Relaxed structures from a DFT study of these cases:
- an O vacancy with added H and F near the interface of amorphous SiO2 on amorphous InGaZnO4 (model 2)
- an O vacancy near the interface of amorphous SiO2 on amorphous InGaZnO4 (model 2)

They can include metastable forms and reference structures, such as a clean host or a free molecule. Learned potentials proposed many of the starting structures, and made any amorphous part.

A periodic cell (FGa20HIn20O149Si35Zn20, charge +2), relaxed in r2SCAN:
246
Lattice="11 0 0 0 11 0 0 0 26.7144" pbc="T T T"
In 10.999 9.044 0.036
In 8.412 5.795 0.068
Zn 9.036 1.177 0.225
O 7 1.468 0.179
O 3.542 9.054 0.16
O 7.26 3.965 0.538
Zn 10.754 3.53 0.588
O 6.722 6.908 0.739
Zn 5.88 0.157 0.903
O 6.791 9.479 0.898
O 9.747 10.558 0.981
Ga 2.554 10.522 1.088
Zn 2.669 7.567 1.222
O 9.745 7.821 1.279
Zn 2.383 2.558 1.695
O 3.954 6.241 1.693
O 4.235 0.076 1.776
O 9.587 2.436 1.822
O 1.454 9.182 1.811
O 1.051 4.097 1.997
O 1.628 0.859 2.149
O 9.095 5.346 2.091
In 8.499 9.236 2.232
Zn 10.726 6.573 2.319
Zn 10.585 0.723 2.419
In 7.908 3.462 2.564
In 5.724 6.675 2.57
O 3.478 3.301 3.049
O 1.484 6.843 2.973
In 2.826 5.244 3.168
O 6.626 2.041 3.388
O 7.463 7.664 3.446
Ga 4.572 10.283 3.435
O 8.961 10.818 3.527
O 6.763 5.09 3.634
Ga 1.646 8.609 3.621
In 0.046 3.59 3.73
O 3.553 8.77 3.716
Ga 8.502 6.018 3.808
O 6.364 10.207 3.772
Zn 4.835 2.397 4.012
Zn 1.933 0.833 4.204
O 0.187 1.648 4.29
Ga 7.402 0.668 4.367
O 9.166 4.089 4.405
O 4.437 6.257 4.421
O 10.051 6.792 4.428
O 3.86 0.635 4.48
O 0.939 10.021 4.622
Zn 10.108 0.102 5.135
O 1.528 4.639 5.097
Zn 6.883 8.698 5.096
Ga 5.755 5.171 5.303
Ga 3.732 7.718 5.444
O 8.617 1.329 5.646
O 4.608 3.652 5.642
O 1.815 7.796 5.565
In 0.282 6.35 6.047
O 5.028 9.018 5.995
Ga 2.776 3.619 6.11
O 6.656 6.75 6.133
O 8.289 9.588 6.105
O 6.139 0.987 6.268
O 2.412 1.8 6.336
In 9.022 3.229 6.375
O 7.088 4.261 6.389
In 4.277 0.081 6.493
Ga 1.109 9.486 6.46
O 10.984 10.963 6.932
O 3.973 6.677 7.048
Zn 6.082 2.756 7.125
O 9.6 5.32 7.111
Zn 7.819 0.388 7.256
Ga 7.781 5.82 7.293
O 2.687 9.91 7.308
Ga 0.893 1.475 7.387
O 10.883 8.326 7.449
O 10.824 2.962 7.466
Zn 5.571 7.754 7.482
Ga 9.074 8.86 7.552
O 2.75 4.083 7.9
O 7.995 2.265 8.164
O 1.094 6.136 8.229
Ga 2.975 5.898 8.335
O 8.228 7.416 8.343
Zn 10.954 4.569 8.505
O 4.442 0.598 8.623
Zn 3.363 2.458 8.822
O 8.367 10.132 8.774
O 5.355 3.197 8.893
O 1.694 1.422 9.073
O 7.287 5.216 9.066
O 5.394 8.632 9.117
Ga 0.656 7.84 9.221
In 3.59 9.701 9.182
O 2.561 7.838 9.662
Ga 8.691 2.728 9.776
O 4.125 5.738 9.828
Ga 8.742 6.227 9.805
Ga 5.698 4.742 9.86
O 0.465 9.619 10.018
In 5.65 1.49 10.135
Zn 9.768 10.573 10.05
O 9.991 1.502 10.221
O 9.612 4.392 10.17
In 7.065 9.004 10.233
O 10.313 7.136 10.271
Ga 0.738 1.811 10.525
O 3.769 2.368 10.848
F 1.222 3.637 10.984
O 7.447 2.235 11.096
O 6.125 10.722 11.098
H 3.431 0.468 11.236
Ga 3.623 7.053 11.161
O 7.807 7.118 11.157
O 3.397 10.485 11.222
O 8.689 9.727 11.552
Ga 3.128 3.782 11.729
O 5.843 4.707 11.722
In 1.416 9.921 11.806
Zn 10.226 4.643 12.041
O 5.162 7.861 11.999
O 1.026 1.015 12.122
O 3 5.572 12.251
In 9.575 7.929 12.28
O 2.571 8.15 12.38
In 7.48 0.329 12.505
Zn 6.957 3.397 12.655
In 6.615 6.414 12.742
O 10.684 6.262 12.87
Zn 1.388 6.865 13.238
In 4.199 9.403 13.16
O 2.755 3.283 13.444
O 8.211 4.703 13.417
O 0.187 9.029 13.36
O 6.145 1.903 13.493
O 10.39 3.411 13.649
O 8.936 0.706 13.815
O 8.084 7.554 13.829
In 1.008 2.055 13.899
O 2.377 10.379 13.889
O 5.651 10.525 14.086
In 3.46 5.001 14.336
O 5.29 6.132 14.421
Si 9.201 4.07 14.595
Si 1.034 9.786 14.556
Si 5.593 1.028 14.748
O 0.116 0.049 15.018
O 2.132 6.406 15.126
Si 9.461 10.986 15.131
O 4.113 1.454 15.248
O 8.896 9.495 15.316
O 8.253 3.048 15.415
Si 8.106 8.1 15.357
O 3.969 8.183 15.45
O 1.647 2.493 15.734
O 9.854 5.016 15.748
Si 5.269 7.19 15.686
O 6.529 8.156 15.778
O 1.342 8.806 15.788
O 6.568 1.168 16.041
Si 2.485 7.707 16.06
Si 3.163 2.371 16.174
O 3.903 3.93 16.187
O 9.149 0.803 16.474
Si 7.952 1.879 16.5
O 8.805 7.214 16.484
O 5.019 6.222 16.945
Si 9.39 5.839 17.083
Si 4.635 4.734 17.466
O 2.652 7.544 17.629
O 3.157 1.907 17.697
O 5.925 3.923 17.89
O 8.249 5.061 17.912
O 7.957 2.431 18.007
O 10.559 6.206 18.13
O 0.74 0.775 18.42
Si 7.407 3.843 18.55
O 3.604 4.832 18.668
Si 2.003 1.76 18.823
Si 2.606 7.931 19.215
O 1.397 3.189 19.262
O 9.846 9.78 19.259
O 3.019 9.464 19.478
Si 10.847 0.042 19.58
Si 10.858 6.566 19.7
O 1.137 7.545 19.727
O 2.872 1.085 20.01
O 3.651 7.037 20.037
O 7.389 3.872 20.151
Si 3.786 5.443 20.177
O 9.934 1.137 20.37
O 9.693 7.433 20.429
O 0.126 5.161 20.477
Si 9.277 8.992 20.611
O 0.957 10.474 20.627
Si 2.554 10.599 20.556
Si 1.245 3.996 20.662
O 5.258 5.213 20.713
O 7.687 9.048 20.972
O 2.642 4.735 21.053
Si 6.498 4.45 21.384
Si 9.387 0.592 21.808
O 0.956 2.876 21.788
O 9.814 9.979 21.842
O 7.764 0.544 21.895
O 3.174 10.479 22.012
Si 7.228 10.02 22.223
O 5.882 3.247 22.261
O 7.334 5.495 22.251
O 5.637 9.886 22.317
O 10.03 1.514 22.964
Si 4.397 10.62 23.035
Si 0.45 2.272 23.19
O 4.871 1.115 23.4
O 9.616 4.995 23.398
O 8.821 7.415 23.363
Si 8.259 5.893 23.514
Si 5.314 2.639 23.625
O 7.827 9.739 23.715
O 1.388 1.23 24.031
O 3.965 3.385 24.193
O 0.469 3.488 24.241
O 0.939 6.02 24.28
Si 8.87 8.681 24.373
O 3.898 9.935 24.401
Si 10.776 4.907 24.491
O 6.466 2.826 24.765
O 3.209 7.363 24.813
O 10.307 9.198 24.825
O 7.552 5.646 24.917
Si 2.051 6.385 25.395
O 5.585 8.313 25.447
Si 4.006 8.665 25.376
Si 1.218 1.277 25.654
Si 3.474 3.543 25.72
O 8.173 8.189 25.79
O 2.75 4.972 25.927
O 10.239 4.927 26.048
O 10.802 1.841 26.212
O 2.396 2.37 26.263
O 1.539 10.814 26.261
Si 6.377 2.924 26.381
Si 6.744 8.249 26.534
O 1.297 7.157 26.605
O 4.769 3.201 26.687

A periodic cell (FGa20HIn20O149Si35Zn20, charge +2), relaxed in r2SCAN:
246
Lattice="11 0 0 0 11 0 0 0 26.7144" pbc="T T T"
In 8.389 5.794 0.051
In 10.983 9.063 0.064
Zn 9.036 1.19 0.223
O 6.992 1.477 0.192
O 3.532 9.064 0.167
Zn 10.765 3.543 0.548
O 7.242 3.969 0.538
O 6.7 6.904 0.748
Zn 5.872 0.154 0.895
O 6.785 9.481 0.901
O 9.731 10.584 1.017
Ga 2.542 10.529 1.103
Zn 2.661 7.57 1.222
O 9.732 7.87 1.32
Zn 2.41 2.537 1.682
O 3.942 6.235 1.693
O 4.231 0.085 1.779
O 9.605 2.463 1.812
O 1.454 9.184 1.828
O 1.087 4.092 1.944
O 9.087 5.366 2.065
O 1.63 0.862 2.182
Zn 10.709 6.606 2.332
In 8.467 9.264 2.265
Zn 10.577 0.728 2.439
In 7.898 3.449 2.544
In 5.705 6.657 2.582
O 1.474 6.838 2.976
O 3.47 3.281 3.067
In 2.809 5.229 3.149
O 6.641 2.039 3.429
Ga 4.566 10.251 3.416
O 7.44 7.646 3.454
In 0.057 3.568 3.643
O 6.763 5.066 3.635
Ga 1.667 8.6 3.636
O 8.927 10.824 3.582
O 3.574 8.725 3.716
Ga 8.495 6.018 3.785
O 6.358 10.182 3.766
Zn 4.824 2.347 4
Zn 1.911 0.847 4.266
O 0.127 1.642 4.278
O 9.184 4.088 4.329
Ga 7.363 0.656 4.448
O 4.421 6.187 4.437
O 10.034 6.791 4.431
O 3.861 0.588 4.494
O 0.956 10.001 4.647
O 1.503 4.623 5.066
Zn 6.883 8.666 5.094
Zn 10.107 0.061 5.152
Ga 5.762 5.101 5.303
Ga 3.732 7.628 5.477
O 1.835 7.763 5.575
O 8.637 1.305 5.74
O 4.617 3.591 5.66
In 0.281 6.336 6.041
O 5.051 8.91 5.989
Ga 2.756 3.604 6.08
O 6.642 6.634 6.149
O 8.281 9.528 6.131
O 6.181 0.897 6.185
O 2.286 1.808 6.232
In 9.089 3.233 6.245
O 7.139 4.136 6.4
Ga 1.124 9.459 6.485
In 4.34 10.938 6.455
O 10.985 10.924 6.943
Zn 6.046 2.675 7.068
O 9.607 5.248 7.057
O 3.979 6.586 7.108
Zn 7.852 0.285 7.284
Ga 7.785 5.725 7.302
O 2.715 9.864 7.323
Ga 0.856 1.462 7.384
O 10.893 8.28 7.438
Zn 5.585 7.669 7.503
O 10.661 2.856 7.603
Ga 9.076 8.774 7.57
O 2.696 4.027 7.872
O 1.056 6.084 8.211
O 8.246 7.303 8.312
Ga 2.93 5.837 8.387
O 4.503 0.602 8.504
O 7.683 1.935 8.469
Zn 10.927 4.535 8.515
Zn 3.418 2.391 8.749
O 5.303 3.189 8.848
O 8.375 10.011 8.808
O 1.731 1.423 9.03
O 7.261 5.157 9.085
O 5.413 8.65 9.069
Ga 0.663 7.791 9.235
In 3.598 9.727 9.223
O 2.597 7.706 9.615
In 5.969 1.386 9.825
Ga 8.711 2.667 9.832
Ga 8.731 6.19 9.824
Ga 5.682 4.673 9.882
O 3.938 5.444 9.993
O 0.48 9.562 10.003
Zn 9.777 10.509 10.065
O 10.029 1.447 10.162
O 9.598 4.352 10.184
O 10.306 7.095 10.265
In 7.021 8.95 10.311
Ga 0.753 1.885 10.452
O 3.846 2.464 10.834
F 1.311 3.728 10.8
O 3.408 10.549 11.105
O 6.131 10.735 11.089
O 7.484 2.243 11.184
Ga 3.588 7.122 11.197
O 7.822 7.085 11.17
H 3.505 1.696 11.333
Ga 3.178 4.059 11.575
O 8.671 9.726 11.574
O 5.806 4.718 11.745
In 1.491 10.041 11.742
O 5.218 7.9 11.871
O 1.061 1.132 12.051
Zn 10.176 4.708 12.091
O 2.951 5.738 12.339
In 9.608 7.968 12.293
O 2.617 8.263 12.385
In 7.465 0.368 12.53
Zn 6.944 3.425 12.687
In 6.601 6.443 12.761
In 4.273 9.655 12.841
O 10.724 6.321 12.878
O 2.834 3.354 13.265
Zn 1.417 6.99 13.27
O 0.243 9.117 13.304
O 8.249 4.71 13.418
O 6.153 1.946 13.538
O 10.428 3.436 13.651
O 8.949 0.721 13.812
In 1.105 2.122 13.831
O 8.098 7.566 13.822
O 2.411 10.532 13.825
O 5.683 10.557 14.053
In 3.43 5.016 14.347
O 5.273 6.187 14.416
Si 1.101 9.878 14.498
Si 9.232 4.066 14.607
Si 5.611 1.043 14.766
O 0.154 0.114 14.992
Si 9.504 0.001 15.115
O 2.143 6.456 15.14
O 4.128 1.466 15.261
O 8.961 9.495 15.29
O 8.277 3.043 15.415
Si 8.137 8.117 15.351
O 3.998 8.225 15.546
O 1.723 2.666 15.641
Si 5.285 7.238 15.697
O 1.404 8.889 15.726
O 9.876 5.012 15.766
O 6.566 8.185 15.777
O 6.585 1.163 16.061
Si 2.506 7.763 16.065
Si 3.197 2.42 16.165
O 3.973 3.953 16.179
O 9.169 0.793 16.472
Si 7.978 1.873 16.504
O 8.831 7.22 16.474
O 5.086 6.243 16.955
Si 9.41 5.851 17.089
Si 4.685 4.764 17.463
O 2.58 7.569 17.643
O 3.109 1.919 17.669
O 5.951 3.924 17.906
O 8.271 5.071 17.924
O 7.991 2.437 18.008
O 10.568 6.227 18.149
O 0.71 0.792 18.422
Si 7.436 3.846 18.555
O 3.623 4.844 18.644
Si 1.978 1.774 18.814
Si 2.586 7.942 19.225
O 1.378 3.204 19.255
O 9.835 9.786 19.277
O 3.003 9.475 19.496
Si 10.826 0.056 19.587
Si 10.853 6.577 19.721
O 1.131 7.555 19.782
O 2.86 1.1 19.993
O 3.652 7.045 20.021
O 7.408 3.873 20.159
Si 3.791 5.452 20.154
O 9.905 1.145 20.379
O 9.68 7.439 20.449
O 0.117 5.168 20.496
Si 9.268 8.998 20.629
O 0.942 10.507 20.638
Si 2.539 10.621 20.557
Si 1.243 4.007 20.658
O 5.261 5.215 20.697
O 2.646 4.741 21.031
O 7.677 9.054 20.993
Si 6.501 4.46 21.374
Si 9.376 0.599 21.822
O 0.963 2.881 21.785
O 7.754 0.548 21.929
O 9.803 9.986 21.861
O 3.162 10.512 22.015
O 7.329 5.517 22.239
Si 7.216 10.022 22.243
O 5.886 3.264 22.265
O 5.624 9.894 22.33
O 10.03 1.526 22.97
Si 4.384 10.635 23.038
Si 0.452 2.28 23.185
O 4.863 1.129 23.404
O 9.609 4.994 23.384
O 8.832 7.416 23.381
Si 8.254 5.897 23.504
Si 5.31 2.652 23.62
O 7.806 9.729 23.738
O 1.387 1.235 24.029
O 3.961 3.402 24.191
O 0.475 3.5 24.236
O 0.928 6.037 24.275
Si 8.86 8.68 24.391
O 3.885 9.949 24.407
Si 10.771 4.917 24.476
O 6.457 2.826 24.769
O 3.198 7.375 24.823
O 7.537 5.636 24.902
O 10.284 9.22 24.857
Si 2.036 6.397 25.396
Si 3.995 8.678 25.381
O 5.574 8.325 25.456
Si 1.211 1.278 25.649
Si 3.461 3.553 25.715
O 8.163 8.163 25.804
O 2.733 4.979 25.924
O 10.226 4.94 26.03
O 10.792 1.845 26.197
O 2.39 2.372 26.259
O 1.524 10.822 26.277
Si 6.361 2.926 26.381
Si 6.732 8.244 26.545
O 1.282 7.165 26.61
O 4.754 3.206 26.688

A periodic cell (FGa20HIn20O149Si35Zn20), relaxed in r2SCAN:
246
Lattice="11 0 0 0 11 0 0 0 26.7144" pbc="T T T"
In 10.979 9.013 0.046
O 6.986 1.464 0.131
In 8.421 5.822 0.121
O 3.504 9.026 0.139
Zn 9.022 1.141 0.221
O 7.238 3.97 0.537
Zn 10.72 3.5 0.605
O 6.696 6.921 0.742
O 6.766 9.494 0.897
Zn 5.891 0.2 0.97
O 9.73 10.517 0.979
Ga 2.529 10.498 1.086
Zn 2.644 7.538 1.23
O 9.696 7.758 1.243
Zn 2.349 2.521 1.721
O 3.936 6.212 1.686
O 4.216 0.037 1.764
O 9.532 2.388 1.78
O 1.425 9.154 1.8
O 1.019 4.042 2.003
O 1.609 0.822 2.141
O 9.074 5.302 2.106
In 8.464 9.198 2.242
Zn 10.548 0.697 2.435
Zn 10.677 6.562 2.372
In 7.874 3.414 2.565
In 5.693 6.645 2.587
O 1.466 6.818 2.94
O 3.519 3.291 2.977
In 2.805 5.21 3.166
O 6.593 1.956 3.328
O 7.448 7.612 3.442
Ga 4.55 10.222 3.417
O 8.922 10.778 3.524
O 6.722 5.04 3.635
Ga 1.642 8.571 3.628
O 3.543 8.707 3.687
In 0.028 3.576 3.773
Ga 8.465 5.957 3.836
O 6.343 10.146 3.759
Zn 4.811 2.346 4.001
Zn 1.902 0.801 4.24
O 0.138 1.602 4.239
Ga 7.349 0.626 4.404
O 9.112 4.047 4.396
O 4.399 6.2 4.443
O 10.032 6.742 4.414
O 3.845 0.58 4.46
O 0.914 9.98 4.617
Zn 10.071 0.048 5.132
O 1.522 4.62 5.053
Zn 6.874 8.639 5.101
Ga 5.722 5.108 5.319
Ga 3.707 7.641 5.487
O 8.612 1.299 5.638
O 4.585 3.58 5.614
O 1.807 7.752 5.553
O 5.011 8.941 5.973
Ga 2.755 3.592 6.074
In 0.249 6.322 6.071
O 6.636 6.706 6.126
O 8.282 9.538 6.098
O 6.156 0.929 6.204
O 2.338 1.777 6.238
In 8.98 3.204 6.38
O 7.026 4.211 6.427
Ga 1.081 9.452 6.463
In 4.306 10.982 6.453
O 10.961 10.936 6.925
O 9.536 5.291 7.115
O 3.977 6.61 7.125
Zn 6.074 2.67 7.194
Zn 7.828 0.353 7.264
Ga 0.859 1.467 7.342
Ga 7.723 5.78 7.326
O 2.675 9.862 7.276
O 10.807 2.963 7.425
O 10.862 8.285 7.438
Zn 5.567 7.725 7.505
Ga 9.046 8.813 7.565
O 2.764 4.04 7.857
O 7.974 2.244 8.145
O 1.052 6.083 8.209
Ga 2.928 5.843 8.401
O 8.185 7.382 8.37
O 4.435 0.598 8.524
Zn 10.878 4.547 8.524
Zn 3.385 2.385 8.689
O 8.365 10.107 8.778
O 1.674 1.462 9.021
O 5.343 3.077 8.99
O 7.211 5.211 9.11
O 5.396 8.713 9.074
Ga 0.663 7.795 9.23
In 3.518 9.697 9.181
O 2.61 7.675 9.624
Ga 8.617 2.702 9.785
Ga 8.729 6.198 9.834
Ga 5.674 4.642 9.921
O 3.904 5.383 10.035
O 0.554 9.583 9.99
Zn 9.847 10.528 9.982
In 5.518 1.281 10.213
O 9.949 1.485 10.178
O 9.563 4.369 10.205
O 10.312 7.114 10.268
In 7.055 8.933 10.272
Ga 0.668 1.977 10.409
F 1.264 3.823 10.802
O 3.713 2.444 10.892
O 3.465 10.64 11.05
O 7.38 2.166 11.095
O 7.858 7.098 11.208
Ga 3.601 7.172 11.217
O 6.113 10.597 11.322
H 3.213 1.768 11.392
Ga 3.138 4.162 11.538
O 8.754 9.752 11.521
In 1.541 10.131 11.75
O 5.79 4.692 11.794
O 5.254 7.85 11.864
O 1.08 1.221 11.993
Zn 10.26 4.74 12.068
In 9.642 7.985 12.287
O 2.911 5.834 12.36
O 2.687 8.385 12.394
In 7.654 0.39 12.463
Zn 6.937 3.386 12.676
In 4.433 9.719 12.726
In 6.634 6.426 12.782
O 10.762 6.352 12.898
O 2.833 3.439 13.245
Zn 1.437 7.111 13.271
O 0.293 9.148 13.346
O 8.215 4.696 13.447
O 6.229 1.841 13.51
O 10.437 3.455 13.649
In 1.153 2.152 13.807
O 8.134 7.582 13.848
O 2.381 10.698 13.807
O 9.009 0.757 13.868
O 5.606 10.495 14.224
In 3.439 5.094 14.328
O 5.301 6.224 14.464
Si 1.142 9.958 14.516
Si 9.237 4.067 14.6
Si 5.631 1.015 14.779
O 0.171 0.139 15.082
Si 9.534 0.021 15.174
O 4.173 1.575 15.234
O 2.159 6.534 15.152
O 8.98 9.52 15.327
O 8.305 3.044 15.441
Si 8.18 8.131 15.371
O 1.737 2.711 15.633
O 4.054 8.256 15.646
Si 5.328 7.263 15.748
O 9.879 5.012 15.771
O 6.626 8.181 15.849
O 1.501 8.992 15.754
O 6.585 1.196 16.093
Si 3.217 2.482 16.143
Si 2.545 7.817 16.089
O 3.969 4.021 16.194
O 9.161 0.796 16.534
Si 7.982 1.888 16.527
O 8.91 7.252 16.496
O 5.137 6.272 17.018
Si 9.43 5.855 17.088
Si 4.693 4.795 17.48
O 3.125 1.956 17.646
O 2.56 7.574 17.67
O 5.941 3.934 17.942
O 8.263 5.105 17.924
O 7.997 2.468 18.031
O 10.591 6.189 18.165
O 0.73 0.805 18.402
Si 7.437 3.877 18.563
O 3.627 4.866 18.664
Si 1.997 1.794 18.784
Si 2.58 7.948 19.244
O 1.385 3.213 19.253
O 9.867 9.784 19.25
O 3.004 9.48 19.512
Si 10.841 0.07 19.561
Si 10.86 6.567 19.728
O 1.128 7.559 19.812
O 2.884 1.115 19.958
O 3.642 7.056 20.056
O 7.42 3.914 20.172
Si 3.791 5.462 20.173
O 9.901 1.151 20.34
O 9.675 7.437 20.43
O 0.124 5.166 20.519
Si 2.551 10.65 20.548
Si 9.277 9.002 20.596
O 0.953 10.547 20.632
Si 1.25 4.001 20.665
O 5.259 5.232 20.725
O 7.683 9.063 20.947
O 2.65 4.737 21.046
Si 6.492 4.456 21.394
Si 9.371 0.604 21.783
O 0.97 2.861 21.776
O 9.807 9.994 21.824
O 7.748 0.552 21.872
O 3.178 10.567 22.004
O 5.864 3.23 22.235
Si 7.218 10.026 22.204
O 7.295 5.489 22.305
O 5.626 9.887 22.294
O 10.016 1.526 22.935
Si 4.4 10.627 23.036
Si 0.445 2.264 23.177
O 4.915 1.099 23.439
O 9.595 4.997 23.408
O 8.792 7.421 23.365
Si 8.243 5.898 23.548
Si 5.319 2.642 23.621
O 7.824 9.753 23.69
O 1.369 1.214 24.014
O 3.953 3.369 24.172
O 0.455 3.482 24.22
O 0.923 6.005 24.267
Si 8.849 8.689 24.375
O 3.873 9.907 24.37
Si 10.759 4.896 24.499
O 6.475 2.874 24.743
O 3.2 7.342 24.784
O 10.293 9.186 24.822
O 7.563 5.669 24.963
Si 2.041 6.37 25.379
O 5.564 8.312 25.438
Si 3.983 8.648 25.365
Si 1.203 1.258 25.644
Si 3.458 3.521 25.705
O 8.137 8.228 25.784
O 2.741 4.955 25.899
O 10.229 4.906 26.051
O 10.784 1.821 26.185
O 2.382 2.352 26.234
O 1.53 10.795 26.243
Si 6.375 2.933 26.366
Si 6.714 8.261 26.541
O 1.289 7.144 26.581
O 4.761 3.183 26.655

A periodic cell (FGa20HIn20O149Si35Zn20), relaxed in r2SCAN:
246
Lattice="11 0 0 0 11 0 0 0 26.7144" pbc="T T T"
In 10.997 9.05 0.014
In 8.429 5.827 0.075
O 3.545 9.044 0.139
Zn 9.025 1.183 0.22
O 6.993 1.485 0.172
O 7.239 3.996 0.536
Zn 10.748 3.528 0.596
O 6.703 6.927 0.7
O 6.818 9.51 0.852
O 9.754 10.559 0.949
Zn 5.905 0.185 0.963
Ga 2.554 10.521 1.068
Zn 2.665 7.567 1.22
O 9.726 7.816 1.224
Zn 2.367 2.551 1.736
O 3.952 6.229 1.655
O 4.228 0.075 1.755
O 9.557 2.431 1.771
O 1.444 9.184 1.775
O 1.042 4.082 1.995
O 1.625 0.846 2.121
O 9.095 5.356 2.065
In 8.505 9.255 2.218
Zn 10.713 6.601 2.315
Zn 10.578 0.743 2.412
In 5.714 6.683 2.546
In 7.914 3.476 2.562
O 1.489 6.854 2.93
O 3.498 3.312 3.038
In 2.832 5.254 3.156
O 6.621 2.045 3.34
O 7.46 7.683 3.387
Ga 4.581 10.284 3.423
O 8.961 10.853 3.491
O 6.759 5.106 3.612
Ga 1.659 8.62 3.594
O 3.569 8.762 3.642
O 6.387 10.235 3.696
In 0.072 3.626 3.78
Ga 8.488 6.038 3.787
Zn 4.851 2.41 4.027
Zn 1.948 0.842 4.194
O 0.195 1.654 4.235
O 10.039 6.861 4.349
Ga 7.392 0.702 4.376
O 9.159 4.135 4.374
O 4.445 6.269 4.39
O 3.878 0.638 4.457
O 0.944 10.037 4.577
Zn 6.907 8.723 5.042
Zn 10.093 0.124 5.107
O 1.547 4.681 5.066
Ga 5.762 5.199 5.305
Ga 3.761 7.737 5.411
O 1.847 7.822 5.514
O 8.642 1.395 5.61
O 4.621 3.678 5.63
O 5.045 9.057 5.908
In 0.233 6.445 6.009
O 8.307 9.647 6.029
Ga 2.808 3.654 6.057
O 6.709 6.8 6.063
O 6.173 1.025 6.2
O 2.428 1.838 6.25
In 9.014 3.306 6.372
O 7.06 4.296 6.404
Ga 1.127 9.496 6.413
In 4.318 0.107 6.487
O 10.985 10.959 6.89
O 4.08 6.697 7.01
O 9.618 5.365 7.07
Zn 7.839 0.458 7.232
Zn 6.124 2.751 7.226
Ga 0.93 1.451 7.298
O 10.875 2.954 7.299
Ga 7.81 5.872 7.254
O 2.693 9.944 7.258
Zn 5.64 7.845 7.435
O 10.88 8.349 7.388
Ga 9.091 8.939 7.488
O 2.699 4.174 7.866
O 8.028 2.337 8.115
Zn 0.594 4.437 8.126
O 1.175 6.237 8.115
O 8.208 7.522 8.296
Ga 3.07 6.056 8.36
O 4.437 0.675 8.584
O 8.42 10.219 8.719
Zn 3.42 2.54 8.775
O 1.693 1.547 8.979
O 5.424 3.128 9.001
O 7.324 5.3 9.03
O 5.43 8.822 9.008
Ga 0.679 7.848 9.191
In 3.533 9.773 9.17
O 2.623 7.764 9.585
Ga 8.527 2.6 9.827
Ga 8.737 6.355 9.757
Ga 5.752 4.712 9.866
O 4.186 5.719 9.861
Zn 9.919 10.586 9.937
O 0.595 9.607 9.988
O 9.983 1.545 10.077
O 10.358 7.083 10.222
In 7.115 9.063 10.16
Ga 0.719 1.949 10.42
In 5.243 1.329 10.469
O 3.593 2.649 10.786
F 1.018 3.84 10.813
O 9.057 4.331 10.774
H 8.156 4.484 11.139
Ga 3.617 7.128 11.139
O 3.478 10.665 11.079
O 7.335 2.062 11.158
O 7.864 7.235 11.152
O 6.12 10.568 11.359
O 8.84 9.806 11.456
Ga 2.863 4.001 11.654
O 6.237 4.72 11.693
O 5.233 7.827 11.812
In 1.552 10.14 11.798
O 0.884 1.141 12
O 2.943 5.746 12.254
In 9.635 7.982 12.266
O 2.693 8.369 12.383
In 7.716 0.359 12.451
Zn 10.124 4.627 12.511
In 4.511 9.647 12.635
In 6.593 6.513 12.721
Zn 6.921 3.311 12.836
O 10.759 6.334 12.889
Zn 1.426 7.117 13.233
O 0.246 9.076 13.337
O 2.643 3.443 13.38
O 6.207 1.72 13.549
O 10.435 3.099 13.787
O 8.284 4.38 13.774
O 8.152 7.428 13.841
In 1.232 1.918 13.898
O 2.047 10.854 13.94
In 3.395 5.096 14.341
O 5.292 10.424 14.311
O 8.35 10.856 14.26
O 5.25 6.212 14.416
Si 0.903 9.925 14.592
Si 5.494 0.933 14.796
Si 9.306 3.65 14.848
O 2.102 6.531 15.11
O 4.071 1.643 15.158
O 10.803 10.933 15.224
Si 8.144 7.733 15.44
Si 9.257 10.473 15.491
O 4.002 8.234 15.625
O 8.487 2.537 15.673
Si 5.275 7.246 15.713
O 1.654 2.616 15.754
O 6.6 8.133 15.776
O 9.233 8.873 15.754
O 1.439 8.965 15.762
O 10.032 4.611 15.953
Si 2.495 7.8 16.065
O 6.351 1.088 16.169
Si 3.167 2.479 16.181
O 3.92 4.021 16.218
O 8.435 6.518 16.444
Si 7.81 1.489 16.714
O 8.765 0.199 16.842
O 5.078 6.271 16.99
Si 9.439 5.495 17.18
Si 4.747 4.77 17.459
O 2.514 7.527 17.64
O 3.186 1.925 17.681
O 6.096 3.989 17.766
O 10.515 6.276 18.108
O 7.74 2.095 18.204
O 8.605 4.587 18.209
O 0.74 0.797 18.408
Si 7.414 3.606 18.636
O 3.781 4.764 18.725
Si 2.019 1.778 18.787
O 1.411 3.208 19.232
Si 2.552 7.931 19.204
O 9.874 9.774 19.26
O 2.975 9.466 19.469
Si 10.846 0.061 19.564
Si 10.824 6.576 19.688
O 1.104 7.551 19.787
O 2.88 1.097 19.98
O 3.631 7.045 19.991
O 7.203 3.716 20.214
Si 3.808 5.465 20.193
O 9.912 1.147 20.345
O 0.096 5.154 20.439
O 9.656 7.435 20.431
Si 2.547 10.62 20.535
Si 1.237 4.01 20.632
Si 9.273 9.003 20.602
O 0.95 10.529 20.637
O 5.234 5.314 20.867
O 7.679 9.08 20.95
O 2.619 4.769 21.025
Si 6.429 4.418 21.444
Si 9.384 0.607 21.793
O 0.959 2.883 21.759
O 9.806 9.993 21.832
O 7.762 0.566 21.894
O 3.181 10.509 21.984
Si 7.226 10.039 22.213
O 5.767 3.234 22.301
O 7.375 5.402 22.262
O 5.635 9.908 22.311
O 10.039 1.531 22.939
Si 4.381 10.61 23.036
Si 0.466 2.278 23.169
O 8.791 7.411 23.322
O 9.66 5.011 23.382
O 4.847 1.088 23.474
Si 8.284 5.872 23.508
Si 5.257 2.624 23.677
O 7.834 9.744 23.694
O 1.391 1.228 24.011
O 3.908 3.369 24.227
O 0.497 3.492 24.218
O 0.97 6.016 24.265
Si 8.87 8.67 24.343
O 3.842 9.878 24.355
Si 10.805 4.908 24.49
O 6.431 2.848 24.781
O 3.253 7.312 24.82
O 10.315 9.166 24.784
O 7.59 5.63 24.915
Si 2.062 6.375 25.401
O 5.601 8.351 25.407
Si 4.011 8.644 25.366
Si 1.206 1.27 25.64
Si 3.443 3.53 25.761
O 8.171 8.185 25.753
O 10.257 4.925 26.035
O 2.72 4.957 25.961
O 10.788 1.841 26.172
O 1.536 10.803 26.23
O 2.376 2.351 26.271
Si 6.362 2.942 26.402
Si 6.75 8.272 26.509
O 1.299 7.174 26.579
O 4.75 3.198 26.709
